Relaxed structures from a DFT study of these cases:
- tricarbonyl(trimethylenemethane)ruthenium adsorbed on a full inhibitor layer of pyridine (bound by pyridine + H* → C5H6N*; 1.4 per nm²) on amorphous TiO2 with 4.1 OH per nm²
- the reaction O-H* + Ru(tmm)(CO)3 → O-Ru(CO)3(tmm·H)* (Ru(tmm)(CO)3 = tricarbonyl(trimethylenemethane)ruthenium) at a full inhibitor layer of pyridine (bound by pyridine + H* → C5H6N*; 1.4 per nm²) on amorphous TiO2 with 4.1 OH per nm²
- the reaction Ru(tmm)(CO)3 → Ru(tmm)(CO)2* + CO (Ru(tmm)(CO)3 = tricarbonyl(trimethylenemethane)ruthenium) at a full inhibitor layer of pyridine (bound by pyridine + H* → C5H6N*; 1.4 per nm²) on amorphous TiO2 with 4.1 OH per nm²
- the reaction [C5H6N]* + Ru(tmm)(CO)3 → [C5H6N]Ru(tmm)(CO)2* + CO (Ru(tmm)(CO)3 = tricarbonyl(trimethylenemethane)ruthenium) at a full inhibitor layer of pyridine (bound by pyridine + H* → C5H6N*; 1.4 per nm²) on amorphous TiO2 with 4.1 OH per nm²
- tricarbonyl(trimethylenemethane)ruthenium adsorbed on a full inhibitor layer of pyridine (bound by pyridine + H* → C5H6N*; 1.4 per nm²), less one molecule per cell, on amorphous TiO2 with 4.1 OH per nm²
- the reaction O-H* + Ru(tmm)(CO)3 → O-Ru(CO)3(tmm·H)* (Ru(tmm)(CO)3 = tricarbonyl(trimethylenemethane)ruthenium) at a full inhibitor layer of pyridine (bound by pyridine + H* → C5H6N*; 1.4 per nm²), less one molecule per cell, on amorphous TiO2 with 4.1 OH per nm²
- the reaction Ru(tmm)(CO)3 → Ru(tmm)(CO)2* + CO (Ru(tmm)(CO)3 = tricarbonyl(trimethylenemethane)ruthenium) at a full inhibitor layer of pyridine (bound by pyridine + H* → C5H6N*; 1.4 per nm²), less one molecule per cell, on amorphous TiO2 with 4.1 OH per nm²
- the reaction [C5H6N]* + Ru(tmm)(CO)3 → [C5H6N]Ru(tmm)(CO)2* + CO (Ru(tmm)(CO)3 = tricarbonyl(trimethylenemethane)ruthenium) at a full inhibitor layer of pyridine (bound by pyridine + H* → C5H6N*; 1.4 per nm²), less one molecule per cell, on amorphous TiO2 with 4.1 OH per nm²

They can include metastable forms and reference structures, such as a clean host or a free molecule. Learned potentials proposed many of the starting structures, and made any amorphous part.

A slab (C12H17NO78RuTi36), relaxed in r2SCAN+rVV10 with the first 47 atoms held:
145
Lattice="13 0 0 -6.5 11.2583 0 0 0 30" pbc="T T F"
O 7.145 3.862 6
O -3.152 5.491 6.403
O 4.19 3.112 6.476
O 3.922 0.177 6.751
Ti 8.773 4.061 6.781
O -2.293 8.465 6.923
O 9.6 2.466 7.042
Ti 5.65 3.967 7.07
Ti -2.344 6.75 7.475
Ti 3.905 1.723 7.724
O 5.365 5.664 7.66
Ti -2.189 10.043 7.885
O -0.652 6.258 7.987
Ti 9.406 1.253 8.396
O 8.118 4.448 8.43
O 4.618 8.38 8.356
O 4.009 11.092 8.418
O 5.609 2.754 8.466
O 7.615 0.843 8.588
O 2.293 1.978 8.579
O -0.467 9.516 8.633
O -3.709 9.711 8.83
Ti 5.281 6.845 9.042
O 4.681 0.531 9.054
O -3.212 6.684 9.059
O 7.301 7.459 9.077
O 1.489 4.777 9.332
O 6.505 10.214 9.357
Ti 4.756 9.804 9.48
Ti 6.247 1.338 9.596
Ti 8.244 5.801 9.605
Ti 0.101 5.889 9.558
Ti -5.105 9.102 9.731
O 9.809 2.031 9.945
O 3.756 6.204 9.909
Ti 1.299 1.832 10.098
Ti 0.307 9.35 10.187
O 2.165 9.78 10.227
O -0.526 1.768 10.281
O 6.402 5.481 10.282
O 0.693 7.411 10.531
Ti 2.87 4.807 10.566
O -1.097 5.112 10.661
O 4.293 3.589 10.766
O 5.373 8.192 10.752
O -0.17 11.157 10.923
O 1.778 0.325 10.963
O 6.781 2.566 11.071
Ti 10.991 1.428 11.207
O 8.889 5.041 11.155
O 1.805 3.082 11.341
O -1.383 8.989 11.284
O 4.384 10.722 11.278
Ti 5.813 4.257 11.44
O -4.383 8.765 11.432
Ti -2.461 4.954 11.829
Ti 2.672 10.134 11.969
O 10.68 3.068 12.134
O 1.962 5.509 12.11
O 8.764 0.724 12.159
Ti 1.514 7.297 12.289
Ti -2.837 8.582 12.34
O 4.702 5.576 12.376
Ti 5.092 7.502 12.371
O 3.125 8.117 12.357
O 0.929 9.352 12.435
O -2.458 6.771 12.525
Ti -0.743 10.428 12.617
Ti 2.145 0.086 12.723
Ti 7.458 1.854 12.684
O -2.695 10.625 12.74
O 6.828 6.983 12.956
O 11.887 1.225 13.087
Ti 1.865 3.405 13.203
O 6.367 3.877 13.311
O 6.265 0.749 13.475
O 5.445 8.919 13.536
O 2.141 1.65 13.591
O -5.579 10.332 13.602
O -2.229 4.752 13.772
O 0.471 6.899 13.841
Ti -1.455 2.993 13.869
O 0.264 3.679 13.968
H 0.275 5.959 13.989
Ti 7.315 8.354 14.002
O -1.176 9.166 13.971
O 3.422 10.447 14.022
Ti 5.404 10.807 13.957
O 8.405 2.584 14.143
O -3.768 8.188 14.078
O 3.265 4.006 14.209
Ti 4.795 4.926 14.192
Ti -2.942 6.418 14.423
O 4.409 6.644 14.693
H 7.114 0.374 15.003
O 8.51 5.595 15.018
Ti 7.506 4.12 15.062
Ti -0.388 8.244 15.28
O 10.804 2.479 15.409
O 1.339 8.874 15.436
O -1.642 6.812 15.544
O 7.852 0.35 15.64
O 5.735 11.125 15.582
O 5.861 4.54 15.698
O 6.802 8.052 15.699
Ti 2.689 10.041 15.655
Ti 9.097 1.863 15.81
H 0.621 0.246 16.13
Ti 5.059 7.602 16.117
H -3.978 10.099 16.058
C -3.821 11.143 16.302
N 1.582 0.65 16.391
O 1.525 5.602 16.396
H -1.701 11.05 16.447
C 3.93 0.436 16.504
O 3.935 8.954 16.453
O 8.184 3.18 16.557
H 10.877 0.284 16.676
C 1.648 1.959 16.667
H 0.705 2.491 16.68
O 9.901 0.348 16.778
C 4.025 1.791 16.796
O -0.983 9.036 16.842
H 4.995 2.253 16.943
C 2.871 2.561 16.885
H 2.918 3.622 17.084
H -1.754 8.628 17.249
H 5.502 5.653 17.317
C 1.351 6.052 17.439
O 5.068 6.493 17.546
O 1.656 9.665 18.432
C 1.41 8.581 18.705
O -1.989 6.957 19.005
C -0.848 6.875 19.055
Ru 1.056 6.759 19.18
H 3.633 5.58 19.482
H 1.716 4.04 19.792
C 3.08 6.318 20.046
C 1.2 4.833 20.32
H 3.634 7.21 20.311
H 0.282 4.55 20.822
C 1.972 5.916 20.85
C 1.203 6.986 21.406
H 1.715 7.888 21.716
H 0.285 6.752 21.931

A slab (C12H17NO78RuTi36), relaxed in r2SCAN+rVV10 with the first 47 atoms held:
145
Lattice="13 0 0 -6.5 11.2583 0 0 0 30" pbc="T T F"
O 7.145 3.862 6
O -3.152 5.491 6.403
O 4.19 3.112 6.476
O 3.922 0.177 6.751
Ti 8.773 4.061 6.781
O -2.293 8.465 6.923
O 9.6 2.466 7.042
Ti 5.65 3.967 7.07
Ti -2.344 6.75 7.475
Ti 3.905 1.723 7.724
O 5.365 5.664 7.66
Ti -2.189 10.043 7.885
O -0.652 6.258 7.987
Ti 9.406 1.253 8.396
O 8.118 4.448 8.43
O 4.618 8.38 8.356
O 4.009 11.092 8.418
O 5.609 2.754 8.466
O 7.615 0.843 8.588
O 2.293 1.978 8.579
O -0.467 9.516 8.633
O -3.709 9.711 8.83
Ti 5.281 6.845 9.042
O 4.681 0.531 9.054
O -3.212 6.684 9.059
O 7.301 7.459 9.077
O 1.489 4.777 9.332
O 6.505 10.214 9.357
Ti 4.756 9.804 9.48
Ti 6.247 1.338 9.596
Ti 8.244 5.801 9.605
Ti 0.101 5.889 9.558
Ti -5.105 9.102 9.731
O 9.809 2.031 9.945
O 3.756 6.204 9.909
Ti 1.299 1.832 10.098
Ti 0.307 9.35 10.187
O 2.165 9.78 10.227
O -0.526 1.768 10.281
O 6.402 5.481 10.282
O 0.693 7.411 10.531
Ti 2.87 4.807 10.566
O -1.097 5.112 10.661
O 4.293 3.589 10.766
O 5.373 8.192 10.752
O -0.17 11.157 10.923
O 1.778 0.325 10.963
O 6.783 2.576 11.065
Ti 10.992 1.43 11.207
O 8.893 5.043 11.155
O 1.802 3.083 11.342
O -1.365 8.976 11.338
O 4.389 10.728 11.269
Ti 5.812 4.259 11.442
O -4.412 8.735 11.427
Ti -2.457 4.95 11.831
Ti 2.679 10.143 11.966
O 10.672 3.066 12.147
O 1.968 5.51 12.114
O 8.769 0.725 12.156
Ti 1.525 7.304 12.274
Ti -2.876 8.568 12.323
O 4.701 5.584 12.375
Ti 5.095 7.508 12.373
O 3.14 8.123 12.355
O 0.942 9.346 12.435
O -2.461 6.768 12.522
Ti 2.166 0.091 12.726
Ti 7.455 1.854 12.675
Ti -0.732 10.399 12.655
O -2.699 10.568 12.765
O 6.832 6.968 12.974
O 11.92 1.236 13.076
Ti 1.88 3.411 13.206
O 6.362 3.885 13.314
O 6.255 0.766 13.458
O 5.479 8.927 13.527
O 2.189 1.656 13.586
O -5.549 10.334 13.607
O -2.181 4.763 13.773
O 0.412 6.914 13.774
Ti -1.442 2.989 13.872
H 0.216 5.974 13.919
Ti 5.449 10.821 13.949
O 0.285 3.662 13.987
Ti 7.317 8.34 14.013
O 3.472 10.463 13.987
O 8.397 2.585 14.138
O -3.75 8.196 14.069
O 3.262 4.031 14.227
Ti 4.798 4.945 14.195
O -1.057 9.305 14.151
Ti -2.919 6.422 14.425
O 4.407 6.666 14.69
H 7.136 0.337 14.966
O 8.537 5.582 15.016
Ti 7.507 4.126 15.058
Ti -0.271 8.207 15.32
O 1.472 8.828 15.35
O 10.794 2.475 15.4
O -1.638 6.844 15.543
O 7.874 0.316 15.603
Ti 2.751 10.039 15.611
O 5.761 11.136 15.574
O 5.87 4.577 15.698
O 6.807 8.025 15.711
Ti 9.09 1.857 15.801
H 0.706 0.112 16.114
Ti 5.06 7.587 16.138
H -3.912 9.908 16.114
O 1.329 5.928 16.246
C -3.741 10.957 16.321
N 1.677 0.489 16.363
C 4.016 0.236 16.52
O 3.994 8.978 16.462
H -1.621 10.839 16.496
C 1.764 1.806 16.586
H 0.829 2.35 16.558
O 8.168 3.166 16.552
O 9.883 0.347 16.795
H 10.86 0.308 16.762
C 4.132 1.601 16.762
C 2.992 2.395 16.802
H 5.109 2.049 16.909
H 3.051 3.461 16.972
O -0.662 8.85 17.003
C 1.061 5.647 17.328
H 5.436 5.65 17.391
H -1.38 8.436 17.491
O 4.985 6.488 17.585
O -0.701 2.56 18.785
C -0.193 3.578 18.921
H 3.497 4.834 19.039
Ru 0.673 5.273 19.147
C -0.925 6.32 19.201
O -1.865 6.974 19.23
H 2.821 7.147 19.256
C 2.717 4.542 19.732
C 2.057 6.843 19.961
H 2.733 3.518 20.087
H 1.54 7.635 20.489
C 2.164 5.557 20.575
C 1.038 5.153 21.358
H 1.011 4.144 21.752
H 0.503 5.902 21.928

A slab (C12H17NO78RuTi36), relaxed in r2SCAN+rVV10 with the first 47 atoms held:
145
Lattice="13 0 0 -6.5 11.2583 0 0 0 30" pbc="T T F"
O 7.145 3.862 6
O -3.152 5.491 6.403
O 4.19 3.112 6.476
O 3.922 0.177 6.751
Ti 8.773 4.061 6.781
O -2.293 8.465 6.923
O 9.6 2.466 7.042
Ti 5.65 3.967 7.07
Ti -2.344 6.75 7.475
Ti 3.905 1.723 7.724
O 5.365 5.664 7.66
Ti -2.189 10.043 7.885
O -0.652 6.258 7.987
Ti 9.406 1.253 8.396
O 8.118 4.448 8.43
O 4.618 8.38 8.356
O 4.009 11.092 8.418
O 5.609 2.754 8.466
O 7.615 0.843 8.588
O 2.293 1.978 8.579
O -0.467 9.516 8.633
O -3.709 9.711 8.83
Ti 5.281 6.845 9.042
O 4.681 0.531 9.054
O -3.212 6.684 9.059
O 7.301 7.459 9.077
O 1.489 4.777 9.332
O 6.505 10.214 9.357
Ti 4.756 9.804 9.48
Ti 6.247 1.338 9.596
Ti 8.244 5.801 9.605
Ti 0.101 5.889 9.558
Ti -5.105 9.102 9.731
O 9.809 2.031 9.945
O 3.756 6.204 9.909
Ti 1.299 1.832 10.098
Ti 0.307 9.35 10.187
O 2.165 9.78 10.227
O -0.526 1.768 10.281
O 6.402 5.481 10.282
O 0.693 7.411 10.531
Ti 2.87 4.807 10.566
O -1.097 5.112 10.661
O 4.293 3.589 10.766
O 5.373 8.192 10.752
O -0.17 11.157 10.923
O 1.778 0.325 10.963
O 6.782 2.575 11.067
Ti 10.991 1.43 11.208
O 8.893 5.042 11.155
O 1.802 3.083 11.343
O -1.365 8.976 11.337
O 4.39 10.727 11.269
Ti 5.812 4.26 11.442
O -4.412 8.736 11.428
Ti -2.458 4.95 11.831
Ti 2.681 10.138 11.966
O 10.672 3.066 12.147
O 1.967 5.51 12.113
O 8.771 0.724 12.155
Ti 1.525 7.304 12.273
Ti -2.876 8.569 12.323
O 4.698 5.584 12.375
Ti 5.096 7.507 12.373
O 3.14 8.124 12.354
O 0.942 9.346 12.434
O -2.462 6.769 12.522
Ti 2.166 0.09 12.725
Ti 7.458 1.851 12.673
Ti -0.731 10.398 12.656
O -2.698 10.569 12.766
O 6.831 6.967 12.973
O 11.922 1.237 13.075
Ti 1.88 3.41 13.206
O 6.358 3.889 13.316
O 6.258 0.763 13.459
O 5.479 8.927 13.526
O 2.188 1.655 13.587
O -5.547 10.333 13.606
O -2.181 4.764 13.773
O 0.408 6.912 13.77
Ti -1.441 2.99 13.871
H 0.213 5.972 13.914
Ti 5.449 10.821 13.948
O 0.286 3.665 13.988
Ti 7.316 8.339 14.012
O 3.473 10.465 13.986
O 8.396 2.586 14.137
O -3.751 8.196 14.069
O -1.059 9.299 14.148
O 3.261 4.031 14.23
Ti 4.797 4.946 14.195
Ti -2.92 6.422 14.424
O 4.406 6.668 14.69
H 7.139 0.34 14.963
O 8.534 5.583 15.014
Ti 7.505 4.127 15.057
Ti -0.269 8.204 15.319
O 1.47 8.837 15.342
O 10.795 2.475 15.399
O -1.644 6.846 15.545
O 7.875 0.319 15.603
Ti 2.752 10.043 15.611
O 5.764 11.131 15.573
O 5.868 4.578 15.7
O 6.805 8.025 15.711
Ti 9.09 1.86 15.801
H 0.735 0.055 16.099
Ti 5.059 7.588 16.138
H -3.838 9.895 16.067
N 1.698 0.446 16.345
O 1.278 6.009 16.276
C -3.698 10.945 16.289
C 4.043 0.258 16.492
O 3.99 8.977 16.464
H -1.577 10.886 16.459
C 1.748 1.762 16.582
H 0.796 2.277 16.563
O 8.17 3.169 16.552
C 4.121 1.623 16.748
O 9.884 0.349 16.795
H 10.861 0.312 16.766
C 2.959 2.384 16.799
H 5.086 2.097 16.896
H 2.987 3.45 16.978
O -0.66 8.851 17.001
H 5.435 5.649 17.387
C 1.019 5.698 17.351
H -1.388 8.446 17.482
O 4.984 6.487 17.584
O -0.768 2.591 18.725
C -0.245 3.598 18.884
H 3.465 4.819 19.021
Ru 0.645 5.274 19.16
C -0.941 6.337 19.245
O -1.87 7.004 19.293
H 2.808 7.127 19.317
C 2.687 4.509 19.709
H 2.697 3.474 20.028
C 2.045 6.805 20.016
C 2.145 5.499 20.587
H 1.537 7.583 20.573
C 1.022 5.079 21.365
H 0.988 4.058 21.724
H 0.497 5.813 21.963

A slab (C12H17NO78RuTi36), relaxed in r2SCAN+rVV10 with the first 47 atoms held:
145
Lattice="13 0 0 -6.5 11.2583 0 0 0 30" pbc="T T F"
O 7.145 3.862 6
O -3.152 5.491 6.403
O 4.19 3.112 6.476
O 3.922 0.177 6.751
Ti 8.773 4.061 6.781
O -2.293 8.465 6.923
O 9.6 2.466 7.042
Ti 5.65 3.967 7.07
Ti -2.344 6.75 7.475
Ti 3.905 1.723 7.724
O 5.365 5.664 7.66
Ti -2.189 10.043 7.885
O -0.652 6.258 7.987
Ti 9.406 1.253 8.396
O 8.118 4.448 8.43
O 4.618 8.38 8.356
O 4.009 11.092 8.418
O 5.609 2.754 8.466
O 7.615 0.843 8.588
O 2.293 1.978 8.579
O -0.467 9.516 8.633
O -3.709 9.711 8.83
Ti 5.281 6.845 9.042
O 4.681 0.531 9.054
O -3.212 6.684 9.059
O 7.301 7.459 9.077
O 1.489 4.777 9.332
O 6.505 10.214 9.357
Ti 4.756 9.804 9.48
Ti 6.247 1.338 9.596
Ti 8.244 5.801 9.605
Ti 0.101 5.889 9.558
Ti -5.105 9.102 9.731
O 9.809 2.031 9.945
O 3.756 6.204 9.909
Ti 1.299 1.832 10.098
Ti 0.307 9.35 10.187
O 2.165 9.78 10.227
O -0.526 1.768 10.281
O 6.402 5.481 10.282
O 0.693 7.411 10.531
Ti 2.87 4.807 10.566
O -1.097 5.112 10.661
O 4.293 3.589 10.766
O 5.373 8.192 10.752
O -0.17 11.157 10.923
O 1.778 0.325 10.963
O 6.784 2.581 11.062
Ti 10.991 1.422 11.201
O 8.884 5.033 11.153
O 1.802 3.083 11.341
O 4.393 10.721 11.269
Ti 5.812 4.261 11.442
O -4.428 8.725 11.427
O -1.351 8.973 11.36
Ti -2.463 4.936 11.817
Ti 2.676 10.141 11.967
O 10.671 3.055 12.139
O 1.963 5.504 12.114
O 8.774 0.722 12.151
Ti 1.523 7.305 12.299
Ti -2.884 8.565 12.303
O 4.703 5.586 12.382
Ti 5.1 7.506 12.372
O 3.14 8.11 12.36
O 0.949 9.342 12.448
O -2.46 6.765 12.495
Ti 2.175 0.106 12.723
Ti 7.459 1.856 12.666
Ti -0.73 10.397 12.68
O -2.702 10.558 12.757
O 6.841 6.969 12.969
O 11.931 1.236 13.067
Ti 1.884 3.429 13.203
O 6.369 3.893 13.316
O 6.256 0.785 13.452
O 5.489 8.928 13.524
O 2.205 1.672 13.582
O -5.541 10.345 13.597
O -2.19 4.753 13.752
Ti -1.435 2.987 13.861
H 0.208 5.993 13.946
O 0.506 6.914 13.87
Ti 5.455 10.824 13.938
O 0.288 3.667 13.987
Ti 7.332 8.352 13.991
O 3.486 10.464 13.973
O 8.405 2.584 14.134
O -3.732 8.205 14.052
O 3.265 4.044 14.232
Ti 4.807 4.947 14.203
O -1.027 9.407 14.225
Ti -2.922 6.415 14.388
O 4.437 6.668 14.712
H 7.148 0.323 14.969
O 8.543 5.579 15.029
Ti 7.514 4.122 15.058
O 10.805 2.486 15.395
Ti -0.29 8.253 15.398
O 1.523 8.811 15.399
O -1.635 6.823 15.482
O 7.887 0.305 15.604
Ti 2.776 10.032 15.608
O 5.779 11.155 15.563
O 5.877 4.56 15.707
O 6.854 8.053 15.7
Ti 9.1 1.854 15.786
H -3.92 9.966 15.969
H 0.707 0.171 16.069
Ti 5.11 7.607 16.139
C -3.739 11.002 16.227
N 1.687 0.538 16.323
C 4.027 0.257 16.437
H -1.619 10.853 16.372
O 4.039 8.991 16.472
C 1.791 1.843 16.606
H 0.862 2.399 16.619
O 8.183 3.157 16.553
H 10.893 0.314 16.698
C 4.161 1.608 16.734
O 1.799 5.681 16.705
O 9.917 0.359 16.776
C 3.029 2.411 16.824
H 5.144 2.042 16.883
H 3.105 3.47 17.029
O -0.652 8.762 17.038
H -3.085 7.785 17.146
C 1.173 6.442 17.282
H 5.469 5.663 17.392
O 5.083 6.53 17.599
H -2.079 5.674 17.777
C -3.114 8.117 18.181
H -2.996 9.197 18.225
Ru 0.148 7.525 18.505
H -4.095 7.855 18.593
C -1.668 6.124 18.672
C 1.406 8.953 18.771
O 2.114 9.825 18.949
C -2.092 7.421 19.018
H -1.334 5.434 19.438
C 0.899 6.513 19.892
C -1.409 8.137 20.032
H -1.649 9.187 20.153
O 1.367 5.899 20.737
H -1.091 7.634 20.938

A slab (C12H17NO78RuTi36), relaxed in r2SCAN+rVV10 with the first 47 atoms held:
145
Lattice="13 0 0 -6.5 11.2583 0 0 0 30" pbc="T T F"
O 7.145 3.862 6
O -3.152 5.491 6.403
O 4.19 3.112 6.476
O 3.922 0.177 6.751
Ti 8.773 4.061 6.781
O -2.293 8.465 6.923
O 9.6 2.466 7.042
Ti 5.65 3.967 7.07
Ti -2.344 6.75 7.475
Ti 3.905 1.723 7.724
O 5.365 5.664 7.66
Ti -2.189 10.043 7.885
O -0.652 6.258 7.987
Ti 9.406 1.253 8.396
O 8.118 4.448 8.43
O 4.618 8.38 8.356
O 4.009 11.092 8.418
O 5.609 2.754 8.466
O 7.615 0.843 8.588
O 2.293 1.978 8.579
O -0.467 9.516 8.633
O -3.709 9.711 8.83
Ti 5.281 6.845 9.042
O 4.681 0.531 9.054
O -3.212 6.684 9.059
O 7.301 7.459 9.077
O 1.489 4.777 9.332
O 6.505 10.214 9.357
Ti 4.756 9.804 9.48
Ti 6.247 1.338 9.596
Ti 8.244 5.801 9.605
Ti 0.101 5.889 9.558
Ti -5.105 9.102 9.731
O 9.809 2.031 9.945
O 3.756 6.204 9.909
Ti 1.299 1.832 10.098
Ti 0.307 9.35 10.187
O 2.165 9.78 10.227
O -0.526 1.768 10.281
O 6.402 5.481 10.282
O 0.693 7.411 10.531
Ti 2.87 4.807 10.566
O -1.097 5.112 10.661
O 4.293 3.589 10.766
O 5.373 8.192 10.752
O -0.17 11.157 10.923
O 1.778 0.325 10.963
O 6.777 2.569 11.075
Ti 10.992 1.425 11.206
O 8.881 5.037 11.154
O 1.808 3.079 11.344
O -1.381 8.983 11.285
O 4.382 10.718 11.282
Ti 5.81 4.261 11.446
O -4.391 8.754 11.436
Ti -2.468 4.95 11.823
Ti 2.671 10.127 11.979
O 10.675 3.067 12.125
O 1.964 5.505 12.105
O 8.761 0.716 12.152
Ti 1.509 7.294 12.288
Ti -2.836 8.576 12.333
O 4.697 5.567 12.403
Ti 5.095 7.491 12.359
O 3.121 8.104 12.365
O 0.924 9.342 12.428
O -2.461 6.765 12.522
Ti -0.745 10.423 12.622
Ti 2.156 0.111 12.723
Ti 7.46 1.845 12.68
O -2.693 10.621 12.734
O 6.841 6.988 12.908
O 11.885 1.232 13.077
Ti 1.869 3.421 13.206
O 6.364 3.873 13.323
O 6.266 0.743 13.478
O 5.443 8.919 13.498
O 2.156 1.671 13.604
O -5.584 10.353 13.56
O -2.255 4.743 13.766
O 0.461 6.841 13.831
Ti -1.454 2.991 13.856
O 0.259 3.703 13.95
H 0.186 5.911 13.902
Ti 7.335 8.387 13.914
Ti 5.365 10.799 13.936
O -1.174 9.176 13.995
O 3.41 10.449 14.033
O 8.409 2.565 14.139
O -3.759 8.189 14.064
O 3.243 4.048 14.242
Ti 4.812 4.907 14.22
Ti -2.969 6.409 14.419
O 4.519 6.625 14.775
H 7.126 0.361 14.987
O 8.483 5.579 15.025
Ti 7.517 4.081 15.076
Ti -0.367 8.189 15.249
O 1.382 8.808 15.289
O 10.819 2.467 15.395
O -1.645 6.79 15.505
O 7.853 0.328 15.637
O 6.855 8.119 15.626
O 5.72 11.081 15.557
O 5.86 4.446 15.731
Ti 2.659 9.991 15.685
Ti 9.124 1.831 15.802
H 0.642 0.002 16.15
H -3.89 9.901 16.083
Ti 5.168 7.641 16.155
C -3.779 10.954 16.312
N 1.596 0.417 16.401
O 3.951 8.91 16.438
H -1.655 10.963 16.439
C 3.947 0.307 16.499
O 8.221 3.149 16.561
H 10.903 0.266 16.69
C 1.604 1.728 16.669
H 0.633 2.207 16.691
O 9.927 0.348 16.784
C 3.984 1.669 16.776
H 4.934 2.175 16.907
C 2.798 2.387 16.873
O -0.804 8.899 16.897
H 2.798 3.449 17.075
H 5.591 5.519 17.151
H -1.556 8.495 17.348
O 5.232 6.359 17.513
O -3.779 7.611 17.746
C 1.747 9.754 17.971
C 8.144 7.48 18.148
C 6.111 9.246 18.608
O 6.002 10.395 18.551
Ru 6.46 7.436 18.98
O 1.512 9.663 19.066
H 6.028 4.808 19.958
C 6.707 5.6 20.25
H 4.144 6.415 20.267
H 7.736 5.312 20.424
C 4.872 7.161 20.562
C 6.186 6.748 20.917
C 7.136 7.833 20.999
H 4.483 8.083 20.975
H 8.177 7.593 21.181
H 6.801 8.779 21.405

A slab (C11H17NO77RuTi36), relaxed in r2SCAN+rVV10 with the first 47 atoms held:
143
Lattice="13 0 0 -6.5 11.2583 0 0 0 30" pbc="T T F"
O 7.145 3.862 6
O -3.152 5.491 6.403
O 4.19 3.112 6.476
O 3.922 0.177 6.751
Ti 8.773 4.061 6.781
O -2.293 8.465 6.923
O 9.6 2.466 7.042
Ti 5.65 3.967 7.07
Ti -2.344 6.75 7.475
Ti 3.905 1.723 7.724
O 5.365 5.664 7.66
Ti -2.189 10.043 7.885
O -0.652 6.258 7.987
Ti 9.406 1.253 8.396
O 8.118 4.448 8.43
O 4.618 8.38 8.356
O 4.009 11.092 8.418
O 5.609 2.754 8.466
O 7.615 0.843 8.588
O 2.293 1.978 8.579
O -0.467 9.516 8.633
O -3.709 9.711 8.83
Ti 5.281 6.845 9.042
O 4.681 0.531 9.054
O -3.212 6.684 9.059
O 7.301 7.459 9.077
O 1.489 4.777 9.332
O 6.505 10.214 9.357
Ti 4.756 9.804 9.48
Ti 6.247 1.338 9.596
Ti 8.244 5.801 9.605
Ti 0.101 5.889 9.558
Ti -5.105 9.102 9.731
O 9.809 2.031 9.945
O 3.756 6.204 9.909
Ti 1.299 1.832 10.098
Ti 0.307 9.35 10.187
O 2.165 9.78 10.227
O -0.526 1.768 10.281
O 6.402 5.481 10.282
O 0.693 7.411 10.531
Ti 2.87 4.807 10.566
O -1.097 5.112 10.661
O 4.293 3.589 10.766
O 5.373 8.192 10.752
O -0.17 11.157 10.923
O 1.778 0.325 10.963
O 6.778 2.571 11.077
Ti 10.992 1.428 11.206
O 8.888 5.044 11.157
O 1.807 3.078 11.345
O -1.377 8.983 11.287
O 4.387 10.721 11.28
Ti 5.81 4.26 11.447
O -4.384 8.748 11.434
Ti -2.464 4.952 11.829
Ti 2.67 10.133 11.97
O 10.677 3.069 12.129
O 1.955 5.502 12.107
O 8.764 0.726 12.151
Ti 1.509 7.295 12.294
Ti -2.83 8.575 12.337
O 4.691 5.564 12.403
Ti 5.092 7.486 12.354
O 3.122 8.099 12.357
O 0.932 9.348 12.436
O -2.441 6.764 12.534
Ti -0.741 10.423 12.625
Ti 2.159 0.109 12.722
Ti 7.464 1.854 12.685
O -2.693 10.621 12.733
O 6.838 6.976 12.913
O 11.882 1.234 13.079
Ti 1.861 3.422 13.208
O 6.366 3.878 13.325
O 6.268 0.75 13.474
O 5.445 8.909 13.492
O 2.153 1.669 13.601
O -5.583 10.347 13.56
O -2.266 4.734 13.779
Ti -1.464 2.987 13.869
O 0.507 6.895 13.874
Ti 7.334 8.372 13.919
Ti 5.391 10.792 13.912
O 0.251 3.688 13.959
H 0.229 5.968 13.965
O -1.168 9.178 13.988
O 3.406 10.421 13.983
O -3.758 8.186 14.068
O 8.411 2.573 14.152
O 3.24 4.045 14.242
Ti 4.805 4.912 14.222
Ti -2.954 6.411 14.429
O 4.498 6.629 14.776
H 7.135 0.371 14.968
O 8.487 5.59 15.032
Ti 7.517 4.096 15.076
Ti -0.395 8.242 15.308
O 10.816 2.442 15.414
O 1.337 8.878 15.449
O -1.625 6.784 15.509
O 5.683 11.051 15.542
O 7.866 0.337 15.612
O 6.835 8.117 15.626
Ti 2.696 10.024 15.627
O 5.859 4.462 15.729
Ti 9.112 1.842 15.823
H -3.861 9.958 16.1
Ti 5.141 7.654 16.155
H -5.881 11.24 16.155
C -3.796 11.015 16.329
N 1.55 0.431 16.407
O 3.919 8.918 16.447
C 3.902 0.418 16.528
H -1.678 11.108 16.48
O 8.215 3.166 16.57
C 1.5 1.742 16.676
H 0.509 2.179 16.689
H 10.827 0.222 16.842
O 9.854 0.301 16.821
C 3.88 1.78 16.804
H 4.807 2.325 16.942
C 2.664 2.45 16.888
O -1.003 8.969 16.875
H 2.618 3.511 17.09
H 5.589 5.54 17.153
H -1.757 8.542 17.302
O 5.226 6.378 17.516
O -3.793 7.645 17.71
C 8.135 7.514 18.125
O 5.964 10.414 18.534
C 6.088 9.267 18.605
Ru 6.462 7.46 18.975
H 6.074 4.823 19.947
C 6.748 5.623 20.232
H 4.176 6.406 20.29
H 7.783 5.347 20.39
C 4.899 7.159 20.58
C 6.223 6.761 20.913
C 7.161 7.857 20.986
H 4.504 8.076 20.999
H 8.207 7.63 21.152
H 6.819 8.799 21.399
